Relaxed structures from a DFT study of the fcc Rh(111) / 7 atomic planes of N-terminated WC-type TaN(0001) / fcc Rh(111) junction

They can include metastable forms and reference structures, such as a clean host or a free molecule. Learned potentials proposed many of the starting structures, and made any amorphous part.

The stack (N52Rh159Ta39), relaxed in r2SCAN under constraints:
250
Lattice="10.696 0 0 -5.348 9.263 0 0 0 43" pbc="T T F"
Rh 0 1.544 6.5
Rh 2.674 1.544 6.5
Rh 5.348 1.544 6.5
Rh 8.022 1.544 6.5
Rh -1.337 3.86 6.5
Rh 1.337 3.86 6.5
Rh 4.011 3.86 6.5
Rh 6.685 3.86 6.5
Rh -2.674 6.175 6.5
Rh 0 6.175 6.5
Rh 2.674 6.175 6.5
Rh 5.348 6.175 6.5
Rh -4.011 8.491 6.5
Rh -1.337 8.491 6.5
Rh 1.337 8.491 6.5
Rh 4.011 8.491 6.5
Rh 1.337 0.772 8.701
Rh 4.011 0.772 8.701
Rh 6.685 0.772 8.701
Rh 9.359 0.772 8.701
Rh 0 3.088 8.701
Rh 2.674 3.088 8.701
Rh 5.348 3.088 8.701
Rh 8.022 3.088 8.701
Rh -1.337 5.403 8.701
Rh 1.337 5.403 8.701
Rh 4.011 5.403 8.701
Rh 6.685 5.403 8.701
Rh -2.674 7.719 8.701
Rh 0 7.719 8.701
Rh 2.674 7.719 8.701
Rh 5.348 7.719 8.701
Rh 0.007 0.006 10.868
Rh 2.68 0.007 10.88
Rh 1.337 2.325 10.88
Rh 4.009 2.318 10.894
Rh 6.675 2.312 10.881
Rh 9.349 2.319 10.868
Rh -0.005 4.633 10.876
Rh 2.675 4.631 10.895
Rh 5.345 4.63 10.895
Rh 8.012 4.634 10.881
Rh -4.009 6.95 10.874
Rh -1.338 6.947 10.868
Rh 1.339 6.938 10.881
Rh 4.017 6.942 10.881
Rh -0.001 9.258 10.875
Rh 2.675 9.253 10.869
Rh 0.005 1.537 13.062
Rh 2.66 1.541 13.106
Rh 5.323 1.563 13.102
Rh 8.024 1.553 13.064
Rh -1.3 3.856 13.066
Rh 1.364 3.871 13.101
Rh 4.011 3.86 13.089
Rh 6.695 3.85 13.108
Rh -2.666 6.141 13.075
Rh 5.345 6.146 13.102
Rh 0.026 6.2 13.075
Rh 2.678 6.19 13.105
Rh -4.034 8.462 13.065
Rh -1.372 8.503 13.074
Rh 1.322 8.527 13.066
Rh 4.002 8.49 13.063
Rh 9.357 0.773 15.224
Rh -1.223 5.407 15.23
Rh -2.731 7.62 15.225
Rh -0.059 7.819 15.227
Rh 1.295 0.693 15.26
Rh 6.666 0.844 15.256
Rh 0.065 3.067 15.254
Rh 2.689 3.051 15.317
Rh 5.37 3.122 15.32
Rh 8.108 3.096 15.262
Rh 3.971 5.407 15.315
Rh 5.295 7.67 15.255
Rh 2.623 7.793 15.259
Rh 3.916 0.728 15.396
Rh 6.768 5.348 15.402
Rh 1.347 5.501 15.391
N 3.598 2.181 17.032
N 5.661 4.341 17.035
N 2.756 5.047 17.026
N -0.116 5.694 17.047
N -0.88 8.637 17.049
N 1.512 0.106 17.15
N 6.51 1.439 17.141
N 0.657 2.898 17.137
N -3.046 6.5 17.051
N 4.847 7.235 17.136
N 2 7.892 17.145
N 9.35 0.772 17.19
N 8.496 3.574 17.154
Ta -1.347 6.945 18.226
Ta 3.197 0.534 18.273
Ta 0.308 1.262 18.301
Ta 8.098 1.956 18.309
Ta 5.234 2.668 18.258
Ta 2.359 3.386 18.25
Ta -0.542 4.108 18.285
Ta 7.284 4.821 18.278
Ta 4.419 5.518 18.251
Ta 1.526 6.216 18.262
Ta -4.204 7.667 18.288
Ta 3.602 8.357 18.297
Ta 0.707 9.061 18.285
N 3.6 2.199 19.746
N 5.645 4.336 19.749
N 2.77 5.037 19.735
N -0.121 5.756 19.745
N 1.549 0.068 19.779
N 9.349 0.772 19.798
N 6.462 1.487 19.78
N 0.716 2.912 19.771
N 8.509 3.627 19.786
N -2.989 6.475 19.755
N 4.83 7.177 19.77
N 1.947 7.881 19.771
N -0.931 8.603 19.751
Ta 3.182 0.536 21.173
Ta 0.302 1.246 21.189
Ta 8.112 1.958 21.201
Ta 5.235 2.673 21.181
Ta 2.359 3.382 21.163
Ta -0.527 4.093 21.174
Ta 7.292 4.809 21.185
Ta 4.418 5.519 21.164
Ta 1.534 6.229 21.152
Ta -1.347 6.946 21.154
Ta -4.22 7.659 21.179
Ta 3.593 8.368 21.182
Ta 0.708 9.084 21.174
N 1.537 0.059 22.605
N 9.348 0.765 22.606
N 6.461 1.489 22.6
N 3.589 2.201 22.591
N 0.712 2.898 22.581
N 8.523 3.613 22.601
N 5.655 4.335 22.593
N 2.777 5.042 22.558
N -0.118 5.754 22.557
N -2.984 6.472 22.589
N 4.84 7.186 22.582
N 1.943 7.9 22.565
N -0.946 8.614 22.574
Ta 1.535 6.233 24.014
Ta 3.169 0.537 24.076
Ta 0.304 1.233 24.085
Ta 8.103 1.953 24.119
Ta 5.239 2.682 24.111
Ta 2.37 3.384 24.067
Ta -0.528 4.075 24.068
Ta 7.301 4.799 24.11
Ta 4.435 5.526 24.064
Ta -1.352 6.935 24.062
Ta -4.214 7.664 24.079
Ta 3.586 8.38 24.079
Ta 0.695 9.098 24.068
N 0.73 2.915 25.22
N 2.76 5.096 25.173
N -0.064 5.741 25.171
N 4.818 7.191 25.224
N 1.903 7.861 25.177
N -0.939 8.587 25.215
N 1.539 0.057 25.337
N 9.343 0.751 25.285
N 6.44 1.457 25.279
N 3.577 2.214 25.274
N 8.563 3.611 25.277
N 5.64 4.369 25.274
N -2.964 6.469 25.27
Rh 2.88 0.817 26.995
Rh 5.669 0.847 27.038
Rh 0.191 0.865 27.006
Rh 8.287 0.885 27.032
Rh 4.197 3.061 27.03
Rh 1.484 3.175 27.028
Rh -1.223 3.266 27.038
Rh 5.475 5.35 27.027
Rh -2.561 5.521 27.028
Rh 4.197 7.74 27.023
Rh -3.851 7.78 27.005
Rh -1.108 7.811 27.026
Rh 2.833 5.428 27.117
Rh 0.167 5.514 27.116
Rh 1.573 7.78 27.119
Rh 1.529 1.607 29.222
Rh 4.222 1.578 29.216
Rh 6.893 1.627 29.203
Rh 9.562 1.645 29.219
Rh 0.179 3.943 29.245
Rh 2.864 3.897 29.242
Rh 5.54 3.901 29.199
Rh 8.184 3.936 29.202
Rh 4.189 6.223 29.242
Rh 6.836 6.237 29.216
Rh -1.173 6.254 29.242
Rh -2.489 8.554 29.22
Rh 0.209 8.556 29.245
Rh 2.885 8.572 29.242
Rh 5.535 8.561 29.223
Rh 1.526 6.24 29.273
Rh 1.524 0.065 31.421
Rh 4.193 0.068 31.428
Rh 6.862 0.071 31.446
Rh 9.545 0.069 31.428
Rh 0.188 2.375 31.428
Rh 2.866 2.381 31.429
Rh 5.538 2.388 31.43
Rh 8.203 2.38 31.429
Rh -1.149 4.685 31.445
Rh 1.535 4.693 31.446
Rh 4.209 4.703 31.446
Rh 6.877 4.691 31.43
Rh -2.489 7.009 31.429
Rh 0.179 7.006 31.445
Rh 2.86 7.023 31.446
Rh 5.54 7.015 31.427
Rh 0.189 0.838 33.612
Rh 2.863 0.838 33.612
Rh 5.537 0.838 33.612
Rh 8.211 0.838 33.612
Rh -1.148 3.153 33.612
Rh 1.526 3.153 33.612
Rh 4.2 3.153 33.612
Rh 6.874 3.153 33.612
Rh -2.485 5.469 33.612
Rh 0.189 5.469 33.612
Rh 2.863 5.469 33.612
Rh 5.537 5.469 33.612
Rh -3.822 7.785 33.612
Rh -1.148 7.785 33.612
Rh 1.526 7.785 33.612
Rh 4.2 7.785 33.612
Rh 1.526 1.609 35.812
Rh 4.2 1.609 35.812
Rh 6.874 1.609 35.812
Rh 9.548 1.609 35.812
Rh 0.189 3.925 35.812
Rh 2.863 3.925 35.812
Rh 5.537 3.925 35.812
Rh 8.211 3.925 35.812
Rh -1.148 6.241 35.812
Rh 1.526 6.241 35.812
Rh 4.2 6.241 35.812
Rh 6.874 6.241 35.812
Rh -2.485 8.557 35.812
Rh 0.189 8.557 35.812
Rh 2.863 8.557 35.812
Rh 5.537 8.557 35.812

The stack (N52Rh158Ta39), relaxed in r2SCAN under constraints:
249
Lattice="10.696 0 0 -5.348 9.263 0 0 0 43" pbc="T T F"
Rh 0.291 1.252 6.5
Rh 2.965 1.252 6.5
Rh 5.639 1.252 6.5
Rh 8.313 1.252 6.5
Rh -1.046 3.568 6.5
Rh 1.628 3.568 6.5
Rh 4.302 3.568 6.5
Rh 6.976 3.568 6.5
Rh -2.383 5.883 6.5
Rh 0.291 5.883 6.5
Rh 2.965 5.883 6.5
Rh 5.639 5.883 6.5
Rh -3.72 8.199 6.5
Rh -1.046 8.199 6.5
Rh 1.628 8.199 6.5
Rh 4.302 8.199 6.5
Rh 1.628 0.48 8.701
Rh 4.302 0.48 8.701
Rh 6.976 0.48 8.701
Rh 9.65 0.48 8.701
Rh 0.291 2.796 8.701
Rh 2.965 2.796 8.701
Rh 5.639 2.796 8.701
Rh 8.313 2.796 8.701
Rh -1.046 5.111 8.701
Rh 1.628 5.111 8.701
Rh 4.302 5.111 8.701
Rh 6.976 5.111 8.701
Rh -2.383 7.427 8.701
Rh 0.291 7.427 8.701
Rh 2.965 7.427 8.701
Rh 5.639 7.427 8.701
Rh -1.056 2.016 10.867
Rh 1.625 2.034 10.866
Rh 4.306 2.027 10.885
Rh 6.972 2.02 10.883
Rh -2.39 4.342 10.885
Rh 0.279 4.345 10.867
Rh 2.962 4.343 10.884
Rh 5.637 4.339 10.892
Rh 4.301 6.649 10.885
Rh -3.718 6.655 10.884
Rh -1.045 6.662 10.883
Rh 1.62 6.654 10.884
Rh -5.048 8.967 10.867
Rh -2.374 8.978 10.866
Rh 0.294 8.965 10.883
Rh 2.964 8.958 10.867
Rh 0.29 1.251 13.04
Rh 2.953 1.234 13.068
Rh 5.601 1.249 13.096
Rh 8.287 1.265 13.071
Rh -1.027 3.567 13.068
Rh 1.65 3.582 13.07
Rh 4.301 3.572 13.092
Rh 6.971 3.566 13.093
Rh -2.361 5.853 13.096
Rh 0.311 5.901 13.11
Rh 2.98 5.919 13.095
Rh 5.643 5.882 13.091
Rh -3.719 8.172 13.071
Rh -1.043 8.174 13.11
Rh 1.602 8.209 13.112
Rh 4.292 8.217 13.069
Rh 1.598 0.44 15.195
Rh 9.626 0.527 15.196
Rh 0.336 2.792 15.194
Rh 4.24 0.361 15.276
Rh 6.896 0.527 15.283
Rh 2.962 2.749 15.287
Rh 5.61 2.787 15.318
Rh 8.35 2.822 15.287
Rh -0.916 5.122 15.273
Rh 4.309 5.136 15.31
Rh 6.994 5.094 15.314
Rh 1.706 5.155 15.279
Rh -2.383 7.337 15.283
Rh 2.89 7.541 15.279
Rh 5.597 7.45 15.289
N 6.476 1.493 17.038
N 5.63 4.336 16.981
N 2.741 5.03 17.033
N -0.16 5.737 17.033
N -3.024 6.491 17.035
N 1.962 7.893 17.031
N -0.963 8.651 17.034
N 1.507 0.115 17.138
N 9.38 0.76 17.139
N 3.562 2.213 17.095
N 0.653 2.88 17.138
N 8.503 3.607 17.097
N 4.822 7.192 17.09
Ta 3.181 0.545 18.247
Ta 8.09 1.953 18.25
Ta 5.227 2.683 18.241
Ta 2.332 3.399 18.24
Ta -0.559 4.115 18.244
Ta 7.262 4.816 18.239
Ta 4.398 5.514 18.233
Ta 1.502 6.236 18.19
Ta -1.364 6.964 18.197
Ta -4.232 7.664 18.241
Ta 3.566 8.357 18.242
Ta 0.7 9.082 18.198
Ta 0.281 1.251 18.297
N 6.456 1.492 19.725
N 3.586 2.208 19.737
N 0.69 2.919 19.749
N 8.494 3.632 19.74
N 5.631 4.338 19.716
N 2.749 5.045 19.711
N -0.14 5.769 19.707
N -3.015 6.479 19.719
N 4.806 7.177 19.73
N 1.923 7.896 19.707
N -0.947 8.617 19.713
N 1.522 0.061 19.751
N 9.324 0.773 19.753
Ta 3.164 0.541 21.143
Ta 5.219 2.678 21.15
Ta 2.339 3.389 21.138
Ta -0.547 4.101 21.138
Ta 7.274 4.815 21.149
Ta 4.398 5.525 21.132
Ta 1.514 6.238 21.105
Ta -1.367 6.953 21.119
Ta -4.242 7.662 21.143
Ta 3.571 8.374 21.136
Ta 0.69 9.093 21.12
Ta 0.279 1.249 21.159
Ta 8.094 1.964 21.156
N 2.755 5.051 22.522
N -0.136 5.762 22.517
N 4.818 7.193 22.543
N 1.921 7.908 22.517
N -0.962 8.62 22.535
N 1.517 0.063 22.573
N 9.327 0.77 22.564
N 6.444 1.494 22.558
N 3.57 2.207 22.561
N 0.69 2.904 22.55
N 8.504 3.619 22.562
N 5.637 4.341 22.56
N -3.004 6.477 22.554
Ta 3.15 0.542 24.043
Ta 2.35 3.39 24.038
Ta -0.548 4.081 24.032
Ta 4.416 5.533 24.029
Ta 1.515 6.24 23.972
Ta -1.37 6.941 24.025
Ta -4.234 7.67 24.043
Ta 3.565 8.386 24.035
Ta 0.676 9.103 24.023
Ta 0.282 1.238 24.05
Ta 8.083 1.96 24.078
Ta 5.219 2.689 24.076
Ta 7.283 4.806 24.075
N 2.74 5.106 25.137
N -0.081 5.748 25.133
N 1.884 7.868 25.133
N 9.318 0.755 25.24
N 6.422 1.461 25.237
N 3.559 2.218 25.243
N 0.707 2.918 25.189
N 8.544 3.615 25.24
N 5.62 4.376 25.24
N -2.982 6.478 25.236
N 4.795 7.201 25.183
N -0.955 8.593 25.176
N 1.518 0.061 25.303
Rh 2.883 0.826 26.963
Rh 0.197 0.868 26.973
Rh 5.668 0.854 27.001
Rh 8.29 0.886 26.993
Rh 4.202 3.069 26.992
Rh 1.485 3.182 26.988
Rh -1.223 3.273 26.993
Rh 5.474 5.357 26.996
Rh -2.563 5.526 26.993
Rh 4.196 7.744 26.989
Rh -3.852 7.785 26.962
Rh -1.11 7.818 26.989
Rh 2.832 5.435 27.08
Rh 0.165 5.522 27.078
Rh 1.571 7.787 27.079
Rh 1.53 1.614 29.187
Rh 4.223 1.586 29.18
Rh 6.895 1.633 29.165
Rh 9.563 1.652 29.18
Rh 0.179 3.95 29.206
Rh 2.864 3.904 29.204
Rh 5.541 3.907 29.165
Rh 8.186 3.941 29.162
Rh 1.525 6.247 29.235
Rh 4.188 6.23 29.207
Rh 6.836 6.244 29.18
Rh -1.173 6.261 29.205
Rh -2.489 8.561 29.183
Rh 0.209 8.562 29.207
Rh 2.885 8.578 29.205
Rh 5.535 8.567 29.185
Rh 1.524 0.072 31.384
Rh 4.193 0.074 31.391
Rh 6.863 0.077 31.409
Rh 9.545 0.076 31.391
Rh 0.189 2.382 31.39
Rh 2.866 2.387 31.391
Rh 5.539 2.394 31.393
Rh 8.203 2.386 31.391
Rh -1.148 4.691 31.408
Rh 1.536 4.699 31.408
Rh 4.21 4.71 31.409
Rh 6.878 4.698 31.393
Rh -2.488 7.015 31.392
Rh 0.179 7.012 31.408
Rh 2.861 7.03 31.409
Rh 5.541 7.022 31.391
Rh 0.189 0.844 33.575
Rh 2.863 0.844 33.575
Rh 5.537 0.844 33.575
Rh 8.211 0.844 33.575
Rh -1.148 3.16 33.575
Rh 1.526 3.16 33.575
Rh 4.2 3.16 33.575
Rh 6.874 3.16 33.575
Rh -2.485 5.475 33.575
Rh 0.189 5.475 33.575
Rh 2.863 5.475 33.575
Rh 5.537 5.475 33.575
Rh -3.822 7.791 33.575
Rh -1.148 7.791 33.575
Rh 1.526 7.791 33.575
Rh 4.2 7.791 33.575
Rh 1.526 1.616 35.775
Rh 4.2 1.616 35.775
Rh 6.874 1.616 35.775
Rh 9.548 1.616 35.775
Rh 0.189 3.932 35.775
Rh 2.863 3.932 35.775
Rh 5.537 3.932 35.775
Rh 8.211 3.932 35.775
Rh -1.148 6.247 35.775
Rh 1.526 6.247 35.775
Rh 4.2 6.247 35.775
Rh 6.874 6.247 35.775
Rh -2.485 8.563 35.775
Rh 0.189 8.563 35.775
Rh 2.863 8.563 35.775
Rh 5.537 8.563 35.775

The stack (N52Rh158Ta39), relaxed in r2SCAN under constraints:
249
Lattice="10.696 0 0 -5.348 9.263 0 0 0 43" pbc="T T F"
Rh 0 1.544 6.5
Rh 2.674 1.544 6.5
Rh 5.348 1.544 6.5
Rh 8.022 1.544 6.5
Rh -1.337 3.86 6.5
Rh 1.337 3.86 6.5
Rh 4.011 3.86 6.5
Rh 6.685 3.86 6.5
Rh -2.674 6.175 6.5
Rh 0 6.175 6.5
Rh 2.674 6.175 6.5
Rh 5.348 6.175 6.5
Rh -4.011 8.491 6.5
Rh -1.337 8.491 6.5
Rh 1.337 8.491 6.5
Rh 4.011 8.491 6.5
Rh 1.337 0.772 8.701
Rh 4.011 0.772 8.701
Rh 6.685 0.772 8.701
Rh 9.359 0.772 8.701
Rh 0 3.088 8.701
Rh 2.674 3.088 8.701
Rh 5.348 3.088 8.701
Rh 8.022 3.088 8.701
Rh -1.337 5.403 8.701
Rh 1.337 5.403 8.701
Rh 4.011 5.403 8.701
Rh 6.685 5.403 8.701
Rh -2.674 7.719 8.701
Rh 0 7.719 8.701
Rh 2.674 7.719 8.701
Rh 5.348 7.719 8.701
Rh 8.031 0.005 10.868
Rh -1.334 2.32 10.881
Rh 1.328 2.312 10.884
Rh 3.999 2.312 10.867
Rh 6.681 2.33 10.866
Rh 0 4.626 10.892
Rh 2.668 4.631 10.88
Rh 5.335 4.64 10.87
Rh 8.019 4.634 10.877
Rh -1.338 6.937 10.885
Rh 1.342 6.941 10.882
Rh 6.679 6.945 10.881
Rh 4.015 6.952 10.879
Rh -2.678 9.253 10.868
Rh 0.008 9.259 10.862
Rh 5.348 9.259 10.881
Rh 5.354 1.546 13.034
Rh -0.045 1.549 13.106
Rh 8.024 1.535 13.064
Rh 2.637 1.563 13.07
Rh 1.314 3.838 13.114
Rh -1.323 3.859 13.103
Rh 4.033 3.854 13.071
Rh 6.722 3.886 13.072
Rh 2.688 6.124 13.097
Rh -2.655 6.213 13.099
Rh 0.003 6.15 13.099
Rh 5.362 6.193 13.112
Rh -4.053 8.514 13.108
Rh -1.351 8.511 13.056
Rh 1.336 8.458 13.06
Rh 4.007 8.461 13.116
Rh 6.666 0.732 15.181
Rh 4.001 0.822 15.186
Rh 8.095 3.046 15.247
Rh 5.432 3.087 15.187
Rh -0.056 7.73 15.245
Rh -2.771 7.865 15.237
Rh 9.292 0.637 15.284
Rh 1.238 0.937 15.269
Rh 2.72 3.112 15.282
Rh 1.306 5.297 15.305
Rh 4.152 5.407 15.29
Rh 6.76 5.501 15.27
Rh 2.632 7.598 15.258
Rh -1.325 5.385 15.355
N 0.93 1.817 17.027
N 8.789 2.54 17.027
N 0.097 4.684 16.955
N -2.747 5.358 16.995
N 5.031 6.063 17.007
N -3.561 8.212 17.035
N 4.224 8.976 17.025
N 6.68 0.429 17.121
N 3.853 1.089 17.122
N 5.829 3.21 17.112
N 2.982 3.947 17.063
N 2.151 6.849 17.051
N -0.691 7.54 17.095
Ta 0.536 0.146 18.184
Ta 8.36 0.889 18.209
Ta 2.561 2.288 18.211
Ta -0.283 3.026 18.191
Ta 7.517 3.718 18.206
Ta 4.621 4.449 18.225
Ta 1.744 5.156 18.214
Ta -1.113 5.849 18.218
Ta 6.686 6.551 18.183
Ta 3.825 7.288 18.179
Ta 0.947 7.996 18.237
Ta -1.955 8.689 18.231
Ta 5.461 1.585 18.268
N 6.702 0.398 19.725
N 3.804 1.104 19.728
N 0.944 1.822 19.701
N 8.758 2.54 19.699
N 5.866 3.252 19.723
N 2.979 3.966 19.712
N 0.116 4.676 19.694
N -2.773 5.375 19.693
N 5.046 6.099 19.696
N 2.171 6.809 19.705
N -0.713 7.506 19.721
N -3.59 8.219 19.704
N 4.24 8.948 19.689
Ta 0.529 0.159 21.106
Ta 8.348 0.874 21.105
Ta 5.456 1.585 21.125
Ta 2.577 2.297 21.126
Ta -0.296 3.009 21.111
Ta 7.516 3.723 21.112
Ta 4.632 4.438 21.121
Ta 1.757 5.145 21.122
Ta -1.123 5.852 21.119
Ta 6.694 6.568 21.116
Ta 3.819 7.285 21.101
Ta 0.938 7.992 21.116
Ta -1.948 8.701 21.122
N 6.698 0.396 22.506
N 3.803 1.108 22.528
N 0.94 1.822 22.542
N 8.759 2.541 22.515
N 5.856 3.257 22.518
N 0.112 4.662 22.545
N -2.776 5.383 22.534
N 5.053 6.105 22.53
N 2.176 6.8 22.517
N -0.71 7.5 22.518
N -3.588 8.225 22.533
N 4.245 8.955 22.504
N 2.985 3.963 22.55
Ta 0.54 0.159 24.012
Ta 8.348 0.887 23.989
Ta 5.442 1.582 24.003
Ta 2.575 2.293 24.039
Ta -0.3 3.011 24.033
Ta 7.5 3.736 24.002
Ta 4.628 4.45 24.02
Ta 1.762 5.142 24.038
Ta -1.129 5.841 24.018
Ta 3.838 7.292 23.995
Ta 0.947 7.98 23.995
Ta -1.949 8.685 24.009
Ta 6.696 6.57 24.054
N 6.697 0.391 25.107
N 5.842 3.206 25.146
N -0.655 7.513 25.144
N 4.204 8.991 25.136
N 3.847 1.063 25.161
N 8.695 2.523 25.152
N -2.769 5.322 25.238
N 4.999 6.135 25.232
N 2.196 6.86 25.15
N -3.541 8.262 25.239
N 0.936 1.804 25.257
N 3.003 3.968 25.263
N 0.098 4.671 25.256
Rh 1.246 0.325 26.89
Rh 4.083 4.943 26.898
Rh -1.329 5.108 26.892
Rh 9.322 0.295 27.028
Rh 3.992 0.44 27.035
Rh 0.019 2.652 26.97
Rh 2.696 2.718 26.978
Rh 5.438 2.694 27.025
Rh 8.094 2.67 27.036
Rh 1.296 5.009 26.971
Rh 2.62 7.273 27.04
Rh -0.05 7.394 27.036
Rh 6.687 0.373 27.071
Rh 6.798 5.004 27.063
Rh 5.287 7.214 27.054
Rh -2.736 7.414 27.064
Rh -0.012 1.14 29.183
Rh 8.031 1.137 29.228
Rh 2.65 1.162 29.189
Rh 5.351 1.152 29.227
Rh 4.022 3.448 29.185
Rh -1.307 3.472 29.189
Rh 1.338 3.46 29.202
Rh 6.724 3.454 29.223
Rh 2.671 5.746 29.19
Rh 5.355 5.74 29.213
Rh -2.648 5.799 29.215
Rh 0.004 5.79 29.185
Rh -4.047 8.101 29.214
Rh -1.353 8.126 29.226
Rh 1.328 8.09 29.23
Rh 3.989 8.062 29.223
Rh 1.335 1.917 31.396
Rh 4.002 1.913 31.409
Rh 6.675 1.918 31.422
Rh 9.36 1.924 31.41
Rh 0.002 4.231 31.396
Rh 2.672 4.229 31.395
Rh 5.339 4.233 31.409
Rh 8.018 4.233 31.415
Rh -1.335 6.537 31.41
Rh 1.344 6.541 31.41
Rh 4.015 6.549 31.415
Rh 6.685 6.547 31.422
Rh -2.674 8.858 31.415
Rh 0.001 8.852 31.422
Rh 2.681 8.869 31.423
Rh 5.354 8.87 31.409
Rh 1.338 0.371 33.59
Rh 4.012 0.371 33.59
Rh 6.686 0.371 33.59
Rh 9.36 0.371 33.59
Rh 0.001 2.687 33.59
Rh 2.675 2.687 33.59
Rh 5.349 2.687 33.59
Rh 8.023 2.687 33.59
Rh -1.336 5.003 33.59
Rh 1.338 5.003 33.59
Rh 4.012 5.003 33.59
Rh 6.686 5.003 33.59
Rh -2.673 7.319 33.59
Rh 0.001 7.319 33.59
Rh 2.675 7.319 33.59
Rh 5.349 7.319 33.59
Rh 0.001 1.143 35.79
Rh 2.675 1.143 35.79
Rh 5.349 1.143 35.79
Rh 8.023 1.143 35.79
Rh -1.336 3.459 35.79
Rh 1.338 3.459 35.79
Rh 4.012 3.459 35.79
Rh 6.686 3.459 35.79
Rh -2.673 5.775 35.79
Rh 0.001 5.775 35.79
Rh 2.675 5.775 35.79
Rh 5.349 5.775 35.79
Rh -4.01 8.091 35.79
Rh -1.336 8.091 35.79
Rh 1.338 8.091 35.79
Rh 4.012 8.091 35.79

One of the parted halves (N52Rh80Ta39), relaxed in r2SCAN with the first 32 atoms held:
171
Lattice="10.696 0 0 -5.348 9.263 0 0 0 43" pbc="T T F"
Rh 0 1.544 6.5
Rh 2.674 1.544 6.5
Rh 5.348 1.544 6.5
Rh 8.022 1.544 6.5
Rh -1.337 3.86 6.5
Rh 1.337 3.86 6.5
Rh 4.011 3.86 6.5
Rh 6.685 3.86 6.5
Rh -2.674 6.175 6.5
Rh 0 6.175 6.5
Rh 2.674 6.175 6.5
Rh 5.348 6.175 6.5
Rh -4.011 8.491 6.5
Rh -1.337 8.491 6.5
Rh 1.337 8.491 6.5
Rh 4.011 8.491 6.5
Rh 1.337 0.772 8.701
Rh 4.011 0.772 8.701
Rh 6.685 0.772 8.701
Rh 9.359 0.772 8.701
Rh 0 3.088 8.701
Rh 2.674 3.088 8.701
Rh 5.348 3.088 8.701
Rh 8.022 3.088 8.701
Rh -1.337 5.403 8.701
Rh 1.337 5.403 8.701
Rh 4.011 5.403 8.701
Rh 6.685 5.403 8.701
Rh -2.674 7.719 8.701
Rh 0 7.719 8.701
Rh 2.674 7.719 8.701
Rh 5.348 7.719 8.701
Rh 2.663 0.003 10.881
Rh 5.342 0.002 10.875
Rh 8.022 0 10.894
Rh -1.331 2.31 10.881
Rh 1.339 2.319 10.875
Rh 4.01 2.315 10.868
Rh 6.686 2.306 10.881
Rh 0.006 4.638 10.868
Rh 2.679 4.638 10.88
Rh 5.347 4.627 10.875
Rh 8.022 4.622 10.868
Rh 4.008 6.949 10.893
Rh 6.674 6.944 10.88
Rh -1.348 6.951 10.868
Rh 1.336 6.956 10.881
Rh 5.344 9.262 10.894
Rh -0.005 1.514 13.101
Rh 2.679 1.51 13.075
Rh 5.373 1.57 13.075
Rh 8.023 1.559 13.106
Rh 1.312 3.831 13.067
Rh -1.349 3.858 13.063
Rh 3.974 3.872 13.076
Rh 6.668 3.896 13.066
Rh -2.673 6.184 13.063
Rh 0.004 6.17 13.063
Rh 2.658 6.172 13.105
Rh 5.322 6.194 13.1
Rh -4.002 8.481 13.106
Rh -1.301 8.488 13.066
Rh 1.363 8.504 13.101
Rh 4.009 8.492 13.088
Rh 4.12 0.776 15.226
Rh 2.612 2.988 15.229
Rh 5.284 3.189 15.231
Rh -1.34 5.404 15.223
Rh 9.315 0.775 15.317
Rh -0.056 3.038 15.254
Rh 7.969 3.161 15.26
Rh 1.295 5.325 15.263
Rh 6.666 5.475 15.254
Rh -2.588 7.727 15.26
Rh 0.065 7.701 15.257
Rh 2.687 7.684 15.314
Rh 5.368 7.752 15.316
Rh 1.415 0.714 15.397
Rh 6.688 0.874 15.398
Rh 3.917 5.364 15.393
N 8.115 0.418 17.029
N 5.249 1.065 17.048
N 2.316 1.872 17.049
N 4.48 4.005 17.048
N 3.606 6.812 17.028
N -5.025 8.975 17.029
N -0.49 2.605 17.137
N 7.361 3.26 17.15
N 1.523 4.738 17.148
N 6.519 6.07 17.137
N 0.669 7.53 17.135
N -2.188 8.207 17.148
N -1.335 5.402 17.188
Ta 4.014 2.314 18.23
Ta 1.948 0.193 18.272
Ta 9.777 0.887 18.253
Ta 6.886 1.586 18.272
Ta 1.156 3.037 18.288
Ta -1.734 3.726 18.302
Ta 6.067 4.429 18.287
Ta 3.21 5.166 18.272
Ta 0.319 5.894 18.301
Ta -2.586 6.589 18.302
Ta 5.244 7.301 18.253
Ta 2.37 8.019 18.253
Ta -0.529 8.742 18.286
N 8.127 0.408 19.736
N 5.241 1.126 19.746
N 2.372 1.847 19.747
N 4.43 3.971 19.747
N 3.61 6.831 19.736
N -5.043 8.97 19.736
N -0.508 2.545 19.767
N 7.306 3.247 19.773
N 1.561 4.7 19.773
N -1.334 5.403 19.791
N 6.474 6.116 19.767
N 0.728 7.546 19.766
N -2.173 8.261 19.773
Ta 1.954 0.179 21.169
Ta 9.773 0.888 21.166
Ta 6.894 1.599 21.169
Ta 4.014 2.315 21.156
Ta 1.138 3.028 21.176
Ta -1.744 3.736 21.187
Ta 6.07 4.449 21.175
Ta 3.194 5.167 21.169
Ta 0.314 5.881 21.187
Ta -2.572 6.592 21.187
Ta 5.247 7.304 21.166
Ta 2.37 8.016 21.165
Ta -0.514 8.731 21.175
N 8.128 0.413 22.555
N 5.245 1.13 22.553
N 2.372 1.842 22.554
N -0.508 2.548 22.563
N 7.302 3.261 22.564
N 4.424 3.975 22.554
N 1.551 4.692 22.564
N -1.335 5.403 22.573
N 6.476 6.115 22.563
N 3.604 6.83 22.555
N 0.725 7.547 22.563
N -2.161 8.258 22.563
N -5.039 8.966 22.555
Ta 1.958 0.174 24.132
Ta 9.774 0.887 24.131
Ta 6.891 1.603 24.132
Ta 4.012 2.312 24.124
Ta 1.136 3.024 24.136
Ta -1.746 3.738 24.146
Ta 6.067 4.448 24.136
Ta 3.187 5.161 24.132
Ta 0.309 5.876 24.145
Ta -2.57 6.587 24.145
Ta 5.245 7.298 24.131
Ta 2.366 8.015 24.131
Ta -0.513 8.728 24.136
N 8.133 0.408 25.148
N 5.252 1.121 25.149
N 2.372 1.832 25.149
N 4.429 3.97 25.149
N 3.606 6.821 25.148
N -5.033 8.957 25.148
N -0.507 2.544 25.156
N 7.31 3.258 25.157
N 1.549 4.684 25.157
N -1.33 5.395 25.166
N 6.486 6.108 25.156
N 0.727 7.534 25.156
N -2.154 8.245 25.157
